Relaxed structures: Fm-3m LaSe(100) on P63mc BeO(10-10)

5 cells of LaSe(100) on 8 of BeO(10-10), with [011] along [0001]; the film is strained by +1.5% and +0.0% in the plane and +0.0% along its normal. The learned potential PET-MAD placed the film on the substrate, for up to three pairs of terminations. DFT then relaxed up to 6 Å on each side of the interface, with the rest of the substrate held and the rest of the film rigid, and the same atoms of each slab alone.

The interface (112 Be, 20 La, 112 O and 20 Se atoms), relaxed in r2SCAN+rVV10:
264
Lattice="0 4.3662 0 -21.5095 0 0 0 0 40.32" pbc="T T F"
O -18.822 2.743 7.018
O -16.133 2.743 7.018
O -13.445 2.743 7.018
O -10.756 2.743 7.018
O -8.067 2.743 7.018
O -5.379 2.743 7.018
O -2.69 2.743 7.018
O -0.001 2.743 7.018
Be -18.822 4.226 7.24
Be -16.134 4.226 7.24
Be -13.445 4.226 7.24
Be -10.756 4.226 7.24
Be -8.068 4.226 7.24
Be -5.379 4.226 7.24
Be -2.69 4.226 7.24
Be -0.002 4.226 7.24
O -20.167 0.538 7.718
O -17.478 0.538 7.718
O -14.79 0.538 7.718
O -12.101 0.538 7.718
O -9.412 0.538 7.718
O -6.724 0.538 7.718
O -4.035 0.538 7.718
O -1.346 0.538 7.718
Be -20.166 2.197 7.652
Be -17.477 2.197 7.652
Be -14.789 2.197 7.652
Be -12.1 2.197 7.652
Be -9.411 2.197 7.652
Be -6.723 2.197 7.652
Be -4.034 2.197 7.652
Be -1.345 2.197 7.652
O -20.166 2.722 9.31
O -17.478 2.722 9.31
O -14.789 2.722 9.31
O -12.1 2.722 9.31
O -9.412 2.722 9.31
O -6.723 2.722 9.31
O -4.034 2.722 9.31
O -1.345 2.722 9.31
Be -20.165 4.351 9.341
Be -17.477 4.351 9.341
Be -14.788 4.351 9.341
Be -12.099 4.351 9.341
Be -9.41 4.351 9.341
Be -6.722 4.351 9.341
Be -4.033 4.351 9.341
Be -1.344 4.351 9.341
O -18.821 0.537 10.069
O -16.132 0.537 10.069
O -13.444 0.537 10.069
O -10.755 0.537 10.069
O -8.066 0.537 10.069
O -5.377 0.537 10.069
O -2.689 0.537 10.069
O 0 0.537 10.069
Be -18.821 2.193 10.062
Be -16.133 2.193 10.062
Be -13.444 2.193 10.062
Be -10.755 2.193 10.062
Be -8.066 2.193 10.062
Be -5.378 2.193 10.062
Be -2.689 2.193 10.062
Be -0.001 2.193 10.062
Be -18.821 0 11.623
Be -16.132 0 11.623
Be -13.444 0 11.623
Be -10.755 0 11.623
Be -8.066 0 11.623
Be -5.377 0 11.623
Be -2.689 0 11.623
Be 0 0 11.623
O -18.821 2.716 11.623
O -16.132 2.716 11.623
O -13.444 2.716 11.623
O -10.755 2.716 11.623
O -8.066 2.716 11.623
O -5.377 2.716 11.623
O -2.689 2.716 11.623
O 0 2.716 11.623
O -20.165 0.533 12.399
O -17.477 0.533 12.399
O -14.788 0.533 12.399
O -12.099 0.533 12.399
O -9.41 0.533 12.399
O -6.722 0.533 12.399
O -4.033 0.533 12.399
O -1.344 0.533 12.399
Be -20.165 2.183 12.399
Be -17.477 2.183 12.399
Be -14.788 2.183 12.399
Be -12.099 2.183 12.399
Be -9.41 2.183 12.399
Be -6.722 2.183 12.399
Be -4.033 2.183 12.399
Be -1.344 2.183 12.399
Be -20.165 0 13.952
Be -17.477 0 13.952
Be -14.788 0 13.952
Be -12.099 0 13.952
Be -9.41 0 13.952
Be -6.722 0 13.952
Be -4.033 0 13.952
Be -1.344 0 13.952
O -20.165 2.716 13.952
O -17.477 2.716 13.952
O -14.788 2.716 13.952
O -12.099 2.716 13.952
O -9.41 2.716 13.952
O -6.722 2.716 13.952
O -4.033 2.716 13.952
O -1.344 2.716 13.952
O -18.821 0.533 14.728
O -16.132 0.533 14.728
O -13.443 0.533 14.728
O -10.755 0.533 14.728
O -8.066 0.533 14.728
O -5.377 0.533 14.728
O -2.689 0.533 14.728
O 0 0.533 14.728
Be -18.821 2.183 14.728
Be -16.132 2.183 14.728
Be -13.443 2.183 14.728
Be -10.755 2.183 14.728
Be -8.066 2.183 14.728
Be -5.377 2.183 14.728
Be -2.689 2.183 14.728
Be 0 2.183 14.728
Be -18.821 0 16.28
Be -16.132 0 16.28
Be -13.443 0 16.28
Be -10.755 0 16.28
Be -8.066 0 16.28
Be -5.377 0 16.28
Be -2.689 0 16.28
Be 0 0 16.28
O -18.821 2.716 16.28
O -16.132 2.716 16.28
O -13.443 2.716 16.28
O -10.755 2.716 16.28
O -8.066 2.716 16.28
O -5.377 2.716 16.28
O -2.689 2.716 16.28
O 0 2.716 16.28
O -20.165 0.533 17.056
O -17.477 0.533 17.056
O -14.788 0.533 17.056
O -12.099 0.533 17.056
O -9.41 0.533 17.056
O -6.722 0.533 17.056
O -4.033 0.533 17.056
O -1.344 0.533 17.056
Be -20.165 2.183 17.056
Be -17.477 2.183 17.056
Be -14.788 2.183 17.056
Be -12.099 2.183 17.056
Be -9.41 2.183 17.056
Be -6.722 2.183 17.056
Be -4.033 2.183 17.056
Be -1.344 2.183 17.056
Be -20.165 0.007 18.612
Be -17.476 0.007 18.618
Be -14.789 0.005 18.611
Be -12.098 0.005 18.612
Be -9.411 0.008 18.619
Be -6.722 0.007 18.612
Be -4.03 0.005 18.61
Be -1.347 0.005 18.61
O -20.167 2.719 18.613
O -17.478 2.718 18.61
O -14.784 2.718 18.612
O -12.102 2.717 18.613
O -9.408 2.719 18.61
O -6.719 2.719 18.614
O -4.038 2.717 18.608
O -1.341 2.717 18.608
Be -2.689 2.178 19.346
O -18.82 0.538 19.377
O -16.13 0.537 19.383
O -13.443 0.538 19.362
O -10.757 0.537 19.384
O -8.066 0.538 19.378
O -5.372 0.536 19.362
O -2.688 0.539 19.379
O -0.005 0.537 19.363
Be -21.506 2.176 19.374
Be -18.83 2.177 19.365
Be -16.126 2.177 19.354
Be -13.443 2.177 19.382
Be -10.761 2.177 19.355
Be -8.056 2.177 19.365
Be -5.381 2.175 19.375
Be -21.497 0.013 20.946
Be -13.443 0.014 20.934
Be -5.39 0.014 20.944
O -16.133 2.727 20.928
O -10.754 2.726 20.93
O -2.689 2.729 20.912
Be -18.854 0.014 20.984
Be -16.111 0.015 21.001
Be -10.777 0.015 21.001
Be -8.034 0.014 20.987
Be -2.69 0.016 20.993
O -18.82 2.724 20.953
O -13.444 2.721 20.982
O -8.066 2.723 20.952
O -5.367 2.723 20.971
O -0.01 2.722 20.97
Be -17.471 2.099 21.492
Be -9.415 2.099 21.49
Be -14.812 2.114 21.633
Be -12.076 2.113 21.637
Be -4.007 2.112 21.561
Be -1.37 2.112 21.553
O -20.19 0.553 21.655
O -17.484 0.566 21.695
O -14.757 0.555 21.674
O -12.132 0.555 21.673
O -9.404 0.566 21.697
O -6.695 0.552 21.658
O -4.048 0.562 21.677
O -1.331 0.563 21.677
Be -20.161 2.107 21.669
Be -6.726 2.108 21.668
Se -15.607 2.536 24.036
Se -11.322 2.536 24.038
Se -2.712 2.531 24.025
La -13.463 0.333 24.063
La -4.889 0.336 24.119
La -0.535 0.337 24.13
Se -19.897 2.541 24.064
Se -7.035 2.541 24.062
La -17.752 0.346 24.253
La -9.18 0.347 24.259
Se -13.463 0.325 27.094
Se -4.855 0.324 27.123
Se -0.56 0.324 27.13
La -2.707 2.51 27.141
Se -17.76 0.323 27.2
Se -9.164 0.323 27.204
La -19.911 2.507 27.17
La -15.615 2.509 27.153
La -11.31 2.509 27.155
La -7.013 2.507 27.169
Se -19.914 2.508 30.148
Se -15.612 2.508 30.148
Se -11.31 2.508 30.148
Se -7.009 2.508 30.148
Se -2.707 2.508 30.148
La -17.763 0.325 30.186
La -13.461 0.325 30.186
La -9.159 0.325 30.186
La -4.857 0.325 30.186
La -0.555 0.325 30.186
La -19.915 2.511 33.042
La -15.613 2.511 33.042
La -11.311 2.511 33.042
La -7.01 2.511 33.042
La -2.708 2.511 33.042
Se -17.763 0.327 33.33
Se -13.461 0.327 33.33
Se -9.159 0.327 33.33
Se -4.857 0.327 33.33
Se -0.555 0.327 33.33

The strained slab of Fm-3m LaSe(100) alone (20 La and 20 Se atoms), relaxed in r2SCAN+rVV10:
40
Lattice="0 4.3662 0 -21.5095 0 0 0 0 22.4" pbc="T T F"
Se -19.908 2.516 6.507
Se -15.606 2.516 6.507
Se -11.305 2.516 6.507
Se -7.003 2.516 6.507
Se -2.701 2.516 6.507
La -17.757 0.333 6.817
La -13.455 0.333 6.817
La -9.153 0.333 6.817
La -4.851 0.333 6.817
La -0.549 0.333 6.817
La -19.908 2.514 9.649
La -15.606 2.514 9.649
La -11.304 2.514 9.649
La -7.002 2.514 9.649
La -2.7 2.514 9.649
Se -17.757 0.331 9.72
Se -13.455 0.331 9.72
Se -9.153 0.331 9.72
Se -4.851 0.331 9.72
Se -0.549 0.331 9.72
La -17.756 0.329 12.724
La -13.454 0.329 12.724
La -9.152 0.329 12.724
La -4.85 0.329 12.724
La -0.548 0.329 12.724
Se -19.907 2.512 12.686
Se -15.605 2.512 12.686
Se -11.304 2.512 12.686
Se -7.002 2.512 12.686
Se -2.7 2.512 12.686
La -19.909 2.515 15.58
La -15.607 2.515 15.58
La -11.305 2.515 15.58
La -7.003 2.515 15.58
La -2.701 2.515 15.58
Se -17.756 0.331 15.868
Se -13.454 0.331 15.868
Se -9.152 0.331 15.868
Se -4.85 0.331 15.868
Se -0.548 0.331 15.868
